Relaxed structures from a DFT study of Co substituting for Si at the coincidence interface of Si-terminated CoSi2(111) with Si-terminated 3C-SiC(111)

They can include metastable forms and reference structures, such as a clean host or a free molecule. Learned potentials proposed many of the starting structures, and made any amorphous part.

A periodic cell (C52Co37Si123, net moment 2 μB), relaxed in r2SCAN with the first 53 atoms held:
212
Lattice="11.2757 0 0 -5.6379 9.765 0 0 0 22.6216" pbc="T T T"
Co 0.56 2.131 0.224
Co 3.724 2.077 0.18
Co 7.621 2.184 0.18
Co 5.58 5.506 0.18
Co -4.067 8.218 0.224
Co 3.518 9.182 0.224
Co -1.726 5.23 0.847
Co 1.977 5.653 0.847
Co -0.24 8.648 0.847
Si 2.005 0.775 1.145
Si 9.608 1.346 1.145
Si 5.312 7.645 1.145
Si 5.624 1.184 1.162
Si 0.259 4.25 1.183
Si 3.857 4.306 1.162
Si 7.444 4.276 1.162
Si -2.081 7.419 1.183
Si 1.834 7.861 1.183
Si 0.004 0 19.827
Si 6.062 1.487 19.945
Si 0.769 2.977 19.949
Si 3.901 3.776 19.945
Si 6.963 4.503 19.945
Si -3.438 7.615 19.949
Si 2.681 8.939 19.949
Si 2.999 0.852 20.002
Si 9.044 2.169 20.002
Si -1.332 5.279 19.962
Si 1.738 5.97 19.962
Si 4.882 6.745 20.002
Si -0.395 8.283 19.962
C -0.994 3.494 20.524
C 2.13 4.197 20.493
C -3.062 5.826 20.493
C 3.115 7.154 20.524
C -2.11 8.883 20.524
C 0.944 9.508 20.493
C 9.593 0.386 20.564
C 1.181 1.268 20.564
C 4.352 2.074 20.629
C 7.309 2.729 20.629
C 5.264 4.963 20.629
C 0.004 6.51 20.604
C 6.151 8.112 20.564
Si 5.642 3.255 22.177
Si 0.004 0 22.281
Si 2.08 3.745 22.298
Si -3.429 6.095 22.298
Si 1.361 9.69 22.298
Si -1.45 3.329 22.35
Si 3.486 6.842 22.35
Si -2.024 9.36 22.35
Si 0.004 6.51 22.529
Si 0.106 2.136 2.629
Si 3.693 2.147 2.612
Si 7.489 2.172 2.618
Si 5.557 5.456 2.611
Si -3.917 8.554 2.627
Si 3.653 8.824 2.633
Si -2.053 5.441 2.986
Si 1.755 5.375 2.996
Si -0.07 8.7 3.007
Co 1.87 0.969 3.418
Co 5.594 1.126 3.444
Co 9.412 1.187 3.416
Co -0.143 4.29 3.447
Co 3.681 4.317 3.418
Co 1.829 7.591 3.445
Co 5.441 7.61 3.413
Co 7.343 4.326 3.46
Co -1.993 7.624 3.5
Si 3.702 0.017 4.34
Si 11.204 -0.001 4.288
Si 7.501 0.058 4.253
Si 1.807 3.168 4.264
Si 5.513 3.245 4.296
Si 9.237 3.271 4.314
Si -0.106 6.496 4.321
Si 3.674 6.487 4.306
Si 7.33 6.527 4.278
Si 1.761 1.052 5.782
Si 5.497 1.069 5.786
Si 9.306 1.09 5.771
Si -0.118 4.317 5.785
Si 7.36 4.324 5.784
Si 3.627 4.353 5.761
Si -2.016 7.581 5.815
Si 1.756 7.602 5.775
Si 5.497 7.62 5.77
Co 1.752 9.758 6.541
Co 11.155 0.004 6.641
Co 1.772 3.25 6.559
Co 5.454 3.225 6.583
Co 9.266 3.267 6.567
Co -0.118 6.495 6.574
Co 3.615 6.535 6.578
Co 7.382 6.505 6.571
Co -2.023 9.73 6.632
Si 7.387 2.175 7.244
Si 5.491 5.414 7.248
Si 3.591 2.115 7.393
Si -0.132 2.18 7.359
Si -2.009 5.421 7.368
Si 1.756 5.425 7.37
Si -3.921 8.65 7.424
Si -0.139 8.66 7.385
Si 3.62 8.712 7.412
Si 7.285 0 8.823
Si 9.274 3.251 8.833
Si -0.129 6.491 8.832
Si 3.566 6.592 8.842
Si 5.353 3.178 8.862
Si 1.766 3.283 8.85
Si 7.365 6.463 8.864
Si -2.107 9.655 8.915
Si 5.488 9.764 8.989
Co 7.3 2.182 9.453
Co 5.425 5.394 9.453
Co -0.068 2.214 9.682
Co -1.944 5.375 9.741
Co 3.387 1.94 9.797
Co 1.772 5.495 9.777
Co -3.982 8.579 9.802
Co -0.219 8.606 9.797
Co 3.482 8.806 9.813
Si 5.474 1.08 10.21
Si 9.201 1.268 10.243
Si 3.617 4.248 10.215
Si 7.32 4.345 10.152
Si -0.063 4.356 10.2
Si -2.091 7.505 10.23
Si 5.329 7.502 10.233
Si 1.691 7.632 10.209
Co 1.43 1.073 10.875
Si -1.322 5.28 12.294
Si 1.772 5.952 12.276
Si -0.329 8.303 12.252
Si 2.755 8.958 12.305
Si 3.163 0.839 12.391
Si 9.147 2.187 12.449
Si 0.842 3.009 12.367
Si -3.389 7.611 12.383
Si 6.133 1.501 12.457
Si 3.942 3.783 12.477
Si 6.998 4.504 12.465
Si 4.871 6.767 12.456
Si -5.531 9.75 12.506
C 0.034 6.512 12.922
C 1.373 1.281 13.029
C -0.877 3.507 13.008
C 2.174 4.232 13.022
C -3.008 5.81 13.019
C 3.101 7.208 12.995
C -2.059 8.838 12.996
C 0.991 9.505 12.982
C 9.642 0.453 13.062
C 4.415 2.051 13.091
C 7.43 2.739 13.063
C 5.269 5.016 13.071
C 6.162 8.026 13.093
Si 0.033 6.514 14.845
Si 9.595 0.472 14.944
Si 1.351 1.265 14.935
Si -0.848 3.514 14.905
Si 2.183 4.26 14.92
Si -2.989 5.779 14.921
Si 3.075 7.237 14.895
Si -2.095 8.794 14.896
Si 0.934 9.5 14.892
Si 4.383 2.021 14.967
Si 7.418 2.744 14.953
Si 5.254 5.016 14.96
Si 6.138 8.015 14.968
C 4.829 0.261 15.544
C 7.853 0.982 15.548
C -0.4 1.758 15.52
C 0.449 4.769 15.517
C 3.504 5.503 15.549
C -1.685 7.03 15.512
C 1.339 7.745 15.508
C 4.381 8.482 15.539
C -3.835 9.287 15.532
C 2.632 2.52 15.556
C 5.685 3.263 15.57
C 8.709 4.011 15.55
C 6.562 6.264 15.57
Si 4.79 0.256 17.448
Si 7.827 0.967 17.444
Si -0.429 1.757 17.414
Si 0.439 4.767 17.422
Si -1.696 7.027 17.42
Si 1.327 7.745 17.417
Si 4.37 8.484 17.423
Si -3.856 9.291 17.421
Si 2.603 2.531 17.45
Si 5.667 3.258 17.451
Si 8.703 3.994 17.452
Si 3.502 5.519 17.451
Si 6.565 6.268 17.457
C 0.025 0 17.97
C 0.845 3.013 18.044
C -3.418 7.551 18.046
C 2.64 8.971 18.044
C 3.044 0.798 18.079
C 6.083 1.5 18.059
C 9.104 2.216 18.074
C 3.93 3.772 18.06
C 6.975 4.496 18.064
C -1.286 5.272 18.058
C 1.748 6.001 18.057
C 4.839 6.752 18.083
C -0.399 8.264 18.057

A periodic cell (C52Co37Si123, net moment 1.9 μB), relaxed in r2SCAN with the first 53 atoms held:
212
Lattice="11.2757 0 0 -5.6379 9.765 0 0 0 22.6216" pbc="T T T"
Co 0.56 2.131 0.224
Co 3.724 2.077 0.18
Co 7.621 2.184 0.18
Co 5.58 5.506 0.18
Co -4.067 8.218 0.224
Co 3.518 9.182 0.224
Co -1.726 5.23 0.847
Co 1.977 5.653 0.847
Co -0.24 8.648 0.847
Si 2.005 0.775 1.145
Si 9.608 1.346 1.145
Si 5.312 7.645 1.145
Si 5.624 1.184 1.162
Si 0.259 4.25 1.183
Si 3.857 4.306 1.162
Si 7.444 4.276 1.162
Si -2.081 7.419 1.183
Si 1.834 7.861 1.183
Si 0.004 0 19.827
Si 6.062 1.487 19.945
Si 0.769 2.977 19.949
Si 3.901 3.776 19.945
Si 6.963 4.503 19.945
Si -3.438 7.615 19.949
Si 2.681 8.939 19.949
Si 2.999 0.852 20.002
Si 9.044 2.169 20.002
Si -1.332 5.279 19.962
Si 1.738 5.97 19.962
Si 4.882 6.745 20.002
Si -0.395 8.283 19.962
C -0.994 3.494 20.524
C 2.13 4.197 20.493
C -3.062 5.826 20.493
C 3.115 7.154 20.524
C -2.11 8.883 20.524
C 0.944 9.508 20.493
C 9.593 0.386 20.564
C 1.181 1.268 20.564
C 4.352 2.074 20.629
C 7.309 2.729 20.629
C 5.264 4.963 20.629
C 0.004 6.51 20.604
C 6.151 8.112 20.564
Si 5.642 3.255 22.177
Si 0.004 0 22.281
Si 2.08 3.745 22.298
Si -3.429 6.095 22.298
Si 1.361 9.69 22.298
Si -1.45 3.329 22.35
Si 3.486 6.842 22.35
Si -2.024 9.36 22.35
Si 0.004 6.51 22.529
Si 0.155 2.147 2.624
Si 3.745 2.151 2.612
Si 7.552 2.185 2.615
Si 5.619 5.463 2.611
Si -3.868 8.568 2.621
Si 3.707 8.841 2.623
Si 1.861 5.387 2.995
Si -1.931 5.49 2.993
Si 0.051 8.726 2.995
Co 1.928 0.976 3.413
Co 5.668 1.147 3.44
Co 9.475 1.198 3.413
Co -0.048 4.315 3.447
Co 3.771 4.311 3.432
Co 7.468 4.364 3.437
Co 5.507 7.62 3.411
Co 1.925 7.599 3.46
Co -1.896 7.676 3.467
Si 5.634 3.279 4.25
Si 0 0.01 4.3
Si 3.791 0.055 4.33
Si 7.587 0.078 4.256
Si 1.889 3.18 4.252
Si 9.351 3.282 4.317
Si -0.006 6.526 4.314
Si 3.763 6.488 4.318
Si 7.426 6.562 4.266
Si 1.861 1.078 5.762
Si 5.635 1.107 5.763
Si 9.434 1.108 5.767
Si 0.003 4.352 5.769
Si 3.748 4.376 5.764
Si 7.526 4.367 5.77
Si -1.884 7.616 5.789
Si 1.875 7.626 5.778
Si 5.614 7.641 5.77
Co 7.514 0.016 6.545
Co 1.869 3.279 6.537
Co 5.633 3.282 6.519
Co 3.748 0.002 6.596
Co -1.848 3.28 6.589
Co 0.001 6.524 6.567
Co -3.754 6.551 6.56
Co 3.73 6.561 6.592
Co 0.008 0.014 6.664
Si 3.753 2.187 7.245
Si 7.525 2.203 7.232
Si 5.621 5.455 7.24
Si 0.029 2.183 7.411
Si -1.876 5.443 7.362
Si 1.873 5.448 7.359
Si -0.021 8.688 7.376
Si 3.742 8.73 7.415
Si -3.769 8.691 7.513
Si 7.444 0.03 8.822
Si 1.911 3.337 8.823
Si 5.628 3.287 8.794
Si 0.001 6.516 8.824
Si 7.522 6.455 8.835
Si -1.794 3.274 8.856
Si 3.696 6.606 8.853
Co -1.962 9.688 8.883
Si 11.233 0.001 8.978
Co 7.537 2.208 9.443
Co 3.746 2.144 9.455
Co 5.587 5.468 9.46
Co 0.179 2.192 9.834
Co -1.807 5.412 9.762
Co 1.872 5.529 9.782
Co -0.075 8.647 9.774
Co 3.613 8.844 9.874
Co -3.946 8.487 9.973
Si 5.662 1.147 10.141
Si 2.023 0.928 10.244
Si 3.766 4.288 10.169
Si 0.068 4.359 10.215
Si 7.454 4.363 10.157
Si -1.954 7.588 10.151
Si 1.804 7.665 10.213
Si 9.404 1.297 10.278
Si 5.382 7.522 10.332
Si 0.77 2.948 12.338
Si -1.354 5.285 12.273
Si 1.741 5.934 12.273
Si -3.472 7.615 12.33
Si -0.367 8.289 12.266
Si 2.712 8.945 12.335
Si 6.073 1.486 12.443
Si 3.014 0.795 12.454
Si 9.093 2.195 12.463
Si 3.902 3.764 12.457
Si 6.96 4.497 12.455
Si 4.822 6.748 12.493
Si -5.603 9.734 12.596
C 0.005 6.505 12.923
C -0.924 3.509 13.009
C 2.127 4.197 12.995
C -3.053 5.817 12.991
C 3.057 7.194 13.019
C -2.124 8.809 12.992
C 0.944 9.497 12.987
C 9.577 0.455 13.093
C 1.279 1.254 13.098
C 4.336 2.015 13.057
C 7.371 2.729 13.062
C 5.23 4.994 13.073
C 6.1 8.013 13.134
Si 0.004 6.507 14.845
Si 4.337 2.005 14.95
Si -0.886 3.513 14.904
Si 2.148 4.244 14.905
Si -3.025 5.779 14.903
Si 3.038 7.229 14.911
Si -2.139 8.775 14.896
Si 0.893 9.493 14.899
Si 9.549 0.473 14.977
Si 1.296 1.262 14.98
Si 7.376 2.739 14.951
Si 5.22 5.001 14.96
Si 6.096 8.006 14.998
C 4.789 0.249 15.539
C -0.45 1.761 15.549
C 8.671 4.01 15.543
C 0.421 4.761 15.514
C 3.471 5.491 15.547
C -1.715 7.019 15.51
C 1.306 7.74 15.516
C 7.81 0.979 15.558
C 2.599 2.513 15.562
C 5.645 3.247 15.565
C 6.53 6.252 15.572
C 4.342 8.478 15.557
C -3.871 9.275 15.551
Si 4.766 0.251 17.446
Si -0.457 1.758 17.43
Si 5.643 3.25 17.448
Si 8.68 3.993 17.448
Si 0.422 4.763 17.42
Si -1.716 7.02 17.419
Si 1.306 7.742 17.421
Si 4.348 8.481 17.434
Si -3.875 9.284 17.431
Si 7.802 0.965 17.451
Si 2.585 2.528 17.454
Si 3.482 5.512 17.451
Si 6.546 6.261 17.459
C 0.829 3.011 18.047
C -3.435 7.544 18.048
C 2.621 8.969 18.049
C -5.632 9.763 17.975
C 3.027 0.794 18.081
C 6.061 1.495 18.06
C 9.081 2.216 18.08
C 3.914 3.769 18.062
C 6.955 4.49 18.063
C -1.302 5.267 18.056
C 1.732 5.997 18.058
C 4.822 6.747 18.083
C -0.418 8.26 18.057

A periodic cell (C52Co37Si123, net moment 3 μB), relaxed in r2SCAN with the first 53 atoms held:
212
Lattice="11.2757 0 0 -5.6379 9.765 0 0 0 22.6216" pbc="T T T"
Co 0.56 2.131 0.224
Co 3.724 2.077 0.18
Co 7.621 2.184 0.18
Co 5.58 5.506 0.18
Co -4.067 8.218 0.224
Co 3.518 9.182 0.224
Co -1.726 5.23 0.847
Co 1.977 5.653 0.847
Co -0.24 8.648 0.847
Si 2.005 0.775 1.145
Si 9.608 1.346 1.145
Si 5.312 7.645 1.145
Si 5.624 1.184 1.162
Si 0.259 4.25 1.183
Si 3.857 4.306 1.162
Si 7.444 4.276 1.162
Si -2.081 7.419 1.183
Si 1.834 7.861 1.183
Si 0.004 0 19.827
Si 6.062 1.487 19.945
Si 0.769 2.977 19.949
Si 3.901 3.776 19.945
Si 6.963 4.503 19.945
Si -3.438 7.615 19.949
Si 2.681 8.939 19.949
Si 2.999 0.852 20.002
Si 9.044 2.169 20.002
Si -1.332 5.279 19.962
Si 1.738 5.97 19.962
Si 4.882 6.745 20.002
Si -0.395 8.283 19.962
C -0.994 3.494 20.524
C 2.13 4.197 20.493
C -3.062 5.826 20.493
C 3.115 7.154 20.524
C -2.11 8.883 20.524
C 0.944 9.508 20.493
C 9.593 0.386 20.564
C 1.181 1.268 20.564
C 4.352 2.074 20.629
C 7.309 2.729 20.629
C 5.264 4.963 20.629
C 0.004 6.51 20.604
C 6.151 8.112 20.564
Si 5.642 3.255 22.177
Si 0.004 0 22.281
Si 2.08 3.745 22.298
Si -3.429 6.095 22.298
Si 1.361 9.69 22.298
Si -1.45 3.329 22.35
Si 3.486 6.842 22.35
Si -2.024 9.36 22.35
Si 0.004 6.51 22.529
Si 0.156 2.134 2.623
Si 3.745 2.138 2.611
Si 7.548 2.169 2.613
Si 5.619 5.448 2.612
Si -3.863 8.556 2.623
Si 3.707 8.827 2.624
Si 1.865 5.358 2.993
Si -1.928 5.455 2.995
Si 0.054 8.694 2.995
Co 1.93 0.963 3.41
Co 5.665 1.118 3.435
Co 9.472 1.183 3.412
Co 3.776 4.29 3.437
Co 7.465 4.341 3.433
Co 5.508 7.606 3.41
Co -0.041 4.292 3.462
Co -1.895 7.641 3.456
Co 1.932 7.572 3.455
Si 3.786 0.021 4.32
Si 7.586 0.054 4.257
Si 1.896 3.157 4.26
Si 5.637 3.248 4.25
Si 9.35 3.262 4.319
Si -0.001 6.503 4.315
Si 3.767 6.463 4.319
Si 7.425 6.537 4.256
Si 5.636 9.76 4.294
Si 1.862 1.036 5.759
Si 5.624 1.071 5.768
Si 9.429 1.089 5.769
Si 0 4.329 5.781
Si 3.751 4.346 5.766
Si 7.523 4.331 5.764
Si -1.895 7.587 5.775
Si 1.876 7.596 5.779
Si 5.605 7.616 5.763
Co 1.865 3.239 6.538
Co 5.635 3.248 6.518
Co 7.512 6.51 6.545
Co 1.876 9.754 6.549
Co -1.855 3.256 6.59
Co -0.006 6.506 6.569
Co 3.73 6.529 6.593
Co -1.901 9.725 6.596
Co 5.635 9.756 6.655
Si 3.758 2.155 7.245
Si 7.521 2.172 7.241
Si 5.621 5.418 7.236
Si 0.03 2.162 7.423
Si -1.881 5.419 7.358
Si 1.869 5.414 7.388
Si -3.784 8.643 7.415
Si -0.011 8.668 7.362
Si 3.742 8.703 7.414
Si 7.435 0.001 8.825
Si 5.634 3.245 8.793
Si 7.539 6.439 8.827
Si -0.006 6.513 8.824
Si -1.811 3.241 8.851
Co 1.92 3.299 8.851
Si 3.711 6.592 8.861
Si -1.93 9.669 8.86
Si 5.624 9.742 8.967
Co 5.6 5.439 9.448
Co 3.734 2.12 9.467
Co 7.544 2.173 9.462
Co -1.805 5.367 9.768
Co 1.879 5.528 9.79
Co -0.088 8.626 9.777
Co 0.188 2.162 9.874
Co -3.845 8.502 9.872
Co 3.642 8.832 9.869
Si 3.773 4.285 10.149
Si 5.647 1.125 10.162
Si 0.073 4.346 10.164
Si 7.454 4.343 10.157
Si -1.917 7.507 10.212
Si 1.822 7.656 10.214
Si 2.034 0.934 10.308
Si 9.43 1.276 10.293
Si 5.453 7.51 10.286
Si 0.774 2.951 12.34
Si -1.353 5.292 12.265
Si 1.745 5.948 12.272
Si -3.453 7.627 12.342
Si -0.367 8.3 12.269
Si 2.712 8.954 12.335
Si 3.913 3.775 12.447
Si 3.019 0.798 12.472
Si 6.069 1.492 12.454
Si 9.087 2.205 12.464
Si 6.962 4.506 12.455
Si 4.836 6.765 12.465
Si 0.017 0.01 12.624
C 0.007 6.511 12.922
C -0.923 3.516 13.004
C 2.132 4.205 12.983
C -3.05 5.825 12.993
C 3.069 7.205 13.01
C -2.118 8.814 13.013
C 0.946 9.504 12.99
C 9.563 0.47 13.108
C 1.283 1.269 13.118
C 4.338 2.025 13.068
C 7.368 2.738 13.066
C 5.235 5.01 13.069
C 6.106 8.043 13.108
Si 0.007 6.512 14.844
Si -0.883 3.521 14.904
Si 2.152 4.251 14.9
Si -3.022 5.786 14.904
Si 3.045 7.235 14.905
Si -2.135 8.779 14.907
Si 0.895 9.498 14.902
Si 9.544 0.483 14.988
Si 1.298 1.272 14.993
Si 4.34 2.014 14.955
Si 7.376 2.746 14.954
Si 5.222 5.011 14.955
Si 6.1 8.02 14.988
C 4.791 0.256 15.544
C 8.672 4.016 15.543
C 0.425 4.766 15.511
C 3.474 5.498 15.542
C -1.712 7.023 15.515
C 1.31 7.745 15.512
C 7.807 0.987 15.564
C -0.451 1.769 15.554
C 2.602 2.523 15.566
C 5.646 3.257 15.566
C 6.531 6.264 15.565
C 4.346 8.486 15.553
C -3.869 9.282 15.555
Si 4.768 0.255 17.449
Si -0.457 1.763 17.434
Si 5.645 3.256 17.448
Si 8.682 3.997 17.449
Si 0.424 4.766 17.419
Si 3.483 5.516 17.448
Si -1.713 7.022 17.421
Si 1.308 7.745 17.42
Si 4.35 8.485 17.433
Si -3.874 9.287 17.434
Si 7.8 0.969 17.455
Si 2.587 2.534 17.457
Si 6.546 6.267 17.456
C 0.006 0.001 17.975
C 0.829 3.015 18.048
C -3.434 7.547 18.049
C 2.622 8.972 18.048
C 3.028 0.799 18.082
C 6.061 1.5 18.062
C 9.081 2.22 18.082
C 3.915 3.773 18.062
C 6.956 4.495 18.061
C -1.301 5.27 18.057
C 1.734 6 18.056
C 4.823 6.751 18.081
C -0.416 8.263 18.057

A slab (C52Co37Si123, net moment 1 μB), relaxed in r2SCAN with the first 53 atoms held:
212
Lattice="11.2757 0 0 -5.6379 9.765 0 0 0 33.52" pbc="T T F"
Si 0.004 0 13.895
Si 6.061 1.487 14.012
Si 0.769 2.977 14.017
Si 3.901 3.776 14.012
Si 6.963 4.503 14.012
Si -1.332 5.278 14.03
Si 1.738 5.97 14.03
Si -3.438 7.615 14.017
Si -0.395 8.283 14.03
Si 2.681 8.939 14.017
Si 2.999 0.852 14.07
Si 9.044 2.168 14.07
Si 4.882 6.745 14.07
C 9.593 0.386 14.632
C 1.181 1.268 14.632
C -0.994 3.494 14.591
C 2.13 4.197 14.561
C -3.062 5.826 14.561
C 3.115 7.154 14.591
C 6.151 8.112 14.632
C -2.11 8.883 14.591
C 0.944 9.508 14.561
C 4.352 2.074 14.696
C 7.309 2.729 14.696
C 5.264 4.963 14.696
C 0.004 6.51 14.671
Si 5.642 3.255 16.244
Si 0.004 0 16.348
Si -1.45 3.329 16.417
Si 2.08 3.745 16.365
Si -3.429 6.095 16.365
Si 3.485 6.842 16.417
Si -2.024 9.36 16.417
Si 1.361 9.69 16.365
Si 0.004 6.51 16.596
Co 0.56 2.131 16.913
Co 3.724 2.077 16.869
Co 7.621 2.183 16.869
Co 5.58 5.505 16.869
Co -4.067 8.218 16.913
Co 3.518 9.182 16.913
Co -1.726 5.23 17.536
Co 1.977 5.653 17.536
Co -0.24 8.648 17.536
Si 2.005 0.775 17.835
Si 9.608 1.346 17.835
Si 5.312 7.645 17.835
Si 5.624 1.184 17.851
Si 0.259 4.25 17.872
Si 3.857 4.306 17.851
Si 7.444 4.276 17.851
Si -2.081 7.419 17.872
Si 1.834 7.861 17.872
Si 0 -0.001 6.504
Si 3.037 0.752 6.504
Si 6.074 1.502 6.512
Si 9.109 2.252 6.503
Si 0.878 3.01 6.503
Si 3.914 3.759 6.513
Si 6.946 4.51 6.514
Si -1.297 5.26 6.5
Si 1.74 6.007 6.501
Si 4.777 6.759 6.506
Si -3.461 7.508 6.505
Si -0.428 8.264 6.5
Si 2.599 9.009 6.505
C 9.538 0.496 7.092
C 1.301 1.254 7.091
C 4.338 2.002 7.103
C 7.377 2.755 7.103
C -0.861 3.506 7.087
C 2.179 4.26 7.102
C 5.214 5.01 7.108
C -3.026 5.757 7.105
C 0.007 6.51 7.09
C 3.041 7.258 7.092
C 6.081 8.011 7.093
C -2.161 8.764 7.091
C 0.868 9.514 7.103
Si 9.539 0.494 8.994
Si 1.301 1.259 8.994
Si 4.335 2.005 9.007
Si 7.377 2.75 9.007
Si -0.864 3.507 8.991
Si 2.174 4.265 9.006
Si 5.214 5.011 9.01
Si -3.023 5.756 9.007
Si 0.005 6.51 8.994
Si 3.04 7.258 8.994
Si 6.085 8.012 8.995
Si -2.161 8.765 8.994
Si 0.865 9.511 9.006
C 4.766 0.251 9.623
C 7.804 0.992 9.617
C -0.443 1.755 9.595
C 2.599 2.514 9.616
C 5.641 3.255 9.615
C 8.683 3.998 9.622
C 0.434 4.761 9.608
C 3.479 5.516 9.624
C 6.523 6.261 9.618
C -1.725 7.013 9.61
C 1.305 7.757 9.61
C 4.345 8.502 9.597
C -3.891 9.274 9.597
Si 4.756 0.255 11.525
Si 7.801 0.972 11.515
Si -0.453 1.754 11.487
Si 2.584 2.526 11.515
Si 5.642 3.255 11.508
Si 8.683 3.988 11.525
Si 0.426 4.761 11.507
Si 3.487 5.523 11.525
Si 6.54 6.268 11.516
Si -1.722 7.02 11.508
Si 1.308 7.75 11.508
Si 4.352 8.493 11.488
Si -3.887 9.284 11.488
C 0.004 0 12.04
C 3.018 0.794 12.146
C 6.059 1.5 12.123
C 9.085 2.214 12.146
C 0.829 3.007 12.113
C 3.913 3.772 12.123
C 6.954 4.494 12.123
C -1.302 5.266 12.13
C 1.734 6.001 12.13
C 4.822 6.758 12.146
C -3.442 7.547 12.114
C -0.42 8.264 12.131
C 2.625 8.977 12.113
Si 0.171 2.147 19.321
Si 3.765 2.142 19.299
Si 7.555 2.188 19.307
Si 5.625 5.447 19.299
Si -3.853 8.56 19.309
Si 3.719 8.826 19.32
Si 1.895 5.367 19.682
Si -1.906 5.465 19.681
Si 0.092 8.719 19.677
Co 1.959 0.965 20.093
Co 5.686 1.146 20.145
Co 9.484 1.198 20.074
Co 3.801 4.279 20.132
Co 7.47 4.364 20.136
Co 5.524 7.6 20.097
Co -1.866 7.67 20.108
Co -0.019 4.309 20.168
Co 1.954 7.58 20.169
Si 0.012 0.003 20.906
Si 7.609 0.071 20.928
Si 1.921 3.166 20.945
Si 7.449 6.548 20.938
Si 3.822 0.051 21.001
Si 5.652 3.267 20.987
Si 9.354 3.274 20.979
Si 3.789 6.44 21.005
Si 0.022 6.516 20.999
Si 1.912 1.069 22.447
Si 9.437 1.106 22.422
Si -1.869 7.609 22.375
Si 5.622 7.592 22.45
Si 5.662 1.113 22.487
Si 0.028 4.325 22.493
Si 3.784 4.322 22.472
Si 7.51 4.343 22.48
Si 1.927 7.583 22.495
Co 0.004 0.009 23.204
Co 7.573 0.015 23.203
Co -1.871 3.246 23.242
Co 1.905 3.239 23.233
Co -3.709 6.549 23.238
Co 5.65 3.264 23.281
Co -0.022 6.534 23.267
Co 3.779 6.479 23.278
Co -1.843 9.721 23.286
Si 0.012 2.166 24.017
Si 7.543 2.167 24.03
Si -1.867 5.352 23.963
Si -3.812 8.727 23.952
Si 0.11 8.721 23.953
Si 3.785 8.673 24.018
Si 3.777 2.158 24.065
Si 1.884 5.415 24.069
Si 5.67 5.434 24.07
Co -1.862 7.596 24.778
Si -5.597 9.752 25.532
Si 1.881 9.752 25.535
Si 3.778 0.076 25.595
Si -1.861 3.285 25.552
Si 1.907 3.257 25.552
Si 5.649 3.263 25.585
Si 0.088 6.467 25.575
Si 3.778 6.493 25.574
Si 7.471 6.475 25.564
Co -1.863 5.492 26.23
Co -3.691 8.65 26.216
Co -0.029 8.646 26.215
Co 0.006 2.159 26.294
Co 7.55 2.157 26.307
Co 3.779 8.697 26.294
Co 3.776 2.185 26.386
Co 1.903 5.413 26.4
Co 5.662 5.425 26.396
Si 1.85 1.089 26.937
Si 5.705 1.084 26.941
Si 9.421 1.082 26.936
Si 0 4.289 26.949
Si 7.562 4.293 26.949
Si 1.932 7.63 26.941
Si 5.628 7.639 26.937
Si 3.782 4.345 27.069
